Relaxed structures: FrRuF6

In FrRuF6, a fraction x of the F atoms was replaced by Cl. Every composition used one cell of 8 atoms with 6 of these sites, and the atoms and the lattice relaxed.

FrRuF6 (R-3), spin-polarized, relaxed in MS-PBEl (VASP):
{"group": "R-3", "cell": {"a": 8.383, "c": 8.516}, "sites": [["F", "18f", 0.0807, 0.209, 0.6296], ["Fr", "3a", 0, 0, 0], ["Ru", "3b", 0, 0, 0.5]]}

FrRuF6 (R-3), spin-polarized, relaxed in HSE06 (our DFT code):
{"group": "R-3", "cell": {"a": 8.196, "c": 8.396}, "sites": [["F", "18f", 0.0765, 0.2096, 0.6293], ["Fr", "3a", 0, 0, 0], ["Ru", "3b", 0, 0, 0.5]]}

FrRuF6 (R-3), spin-polarized, relaxed in HSE12 (our DFT code):
{"group": "R-3", "cell": {"a": 8.176, "c": 8.385}, "sites": [["F", "18f", 0.0761, 0.2093, 0.629], ["Fr", "3a", 0, 0, 0], ["Ru", "3b", 0, 0, 0.5]]}

FrRuCl2F4 (P-1), spin-polarized, not the ground state, relaxed in MS-PBEl (VASP):
{"group": "P-1", "cell": {"a": 6.401, "b": 6.444, "c": 6.508, "alpha": 65.79, "beta": 65.57, "gamma": 65.26}, "sites": [["Cl", "2i", 0.3377, 0.3444, 0.3626], ["F", "2i", 0.1932, 0.6102, 0.7065], ["F", "2i", 0.4383, 0.7923, 0.2619], ["Fr", "1a", 0, 0, 0], ["Ru", "1h", 0.5, 0.5, 0.5]]}

FrRuCl2F4 (P-1), spin-polarized, not the ground state, relaxed in HSE06 (our DFT code):
{"group": "P-1", "cell": {"a": 6.225, "b": 6.256, "c": 6.392, "alpha": 65.35, "beta": 65.23, "gamma": 65.47}, "sites": [["Cl", "2i", 0.3374, 0.3404, 0.3597], ["F", "2i", 0.1904, 0.5997, 0.7138], ["F", "2i", 0.4306, 0.8, 0.2658], ["Fr", "1a", 0, 0, 0], ["Ru", "1h", 0.5, 0.5, 0.5]]}

FrRuCl2F4 (P-1), spin-polarized, not the ground state, relaxed in HSE12 (our DFT code):
{"group": "P-1", "cell": {"a": 6.215, "b": 6.255, "c": 6.377, "alpha": 65.28, "beta": 65.17, "gamma": 65.44}, "sites": [["Cl", "2i", 0.3378, 0.3402, 0.36], ["F", "2i", 0.1908, 0.5989, 0.714], ["F", "2i", 0.4301, 0.7993, 0.266], ["Fr", "1a", 0, 0, 0], ["Ru", "1h", 0.5, 0.5, 0.5]]}

FrRuCl4F2 (P-1), spin-polarized, not the ground state, relaxed in r2SCAN (our DFT code):
{"group": "P-1", "cell": {"a": 5.769, "b": 6.205, "c": 6.423, "alpha": 85.67, "beta": 85.59, "gamma": 66.25}, "sites": [["Cl", "2i", 0.3396, 0.3973, 0.8154], ["Cl", "2i", 0.3687, 0.2591, 0.3338], ["F", "2i", 0.1872, 0.7544, 0.4569], ["Fr", "1a", 0, 0, 0], ["Ru", "1h", 0.5, 0.5, 0.5]]}

FrRuCl6 (R-3), spin-polarized, not the ground state, relaxed in r2SCAN (our DFT code):
{"group": "R-3", "cell": {"a": 9.538, "c": 9.019}, "sites": [["Cl", "18f", 0.0454, 0.2162, 0.6481], ["Fr", "3a", 0, 0, 0], ["Ru", "3b", 0, 0, 0.5]]}

FrRuCl6 (R-3), spin-polarized, not the ground state, relaxed in MS-PBEl (VASP):
{"group": "R-3", "cell": {"a": 10.43, "c": 9.299}, "sites": [["Cl", "18f", 0.0557, 0.2023, 0.6441], ["Fr", "3a", 0, 0, 0], ["Ru", "3b", 0, 0, 0.5]]}

FrRuCl6 (R-3), spin-polarized, not the ground state, relaxed in HSE06 (our DFT code):
{"group": "R-3", "cell": {"a": 9.883, "c": 9.135}, "sites": [["Cl", "18f", 0.0508, 0.2093, 0.6455], ["Fr", "3a", 0, 0, 0], ["Ru", "3b", 0, 0, 0.5]]}

FrRuCl6 (R-3), spin-polarized, not the ground state, relaxed in HSE12 (our DFT code):
{"group": "R-3", "cell": {"a": 9.875, "c": 9.109}, "sites": [["Cl", "18f", 0.0509, 0.2091, 0.6456], ["Fr", "3a", 0, 0, 0], ["Ru", "3b", 0, 0, 0.5]]}
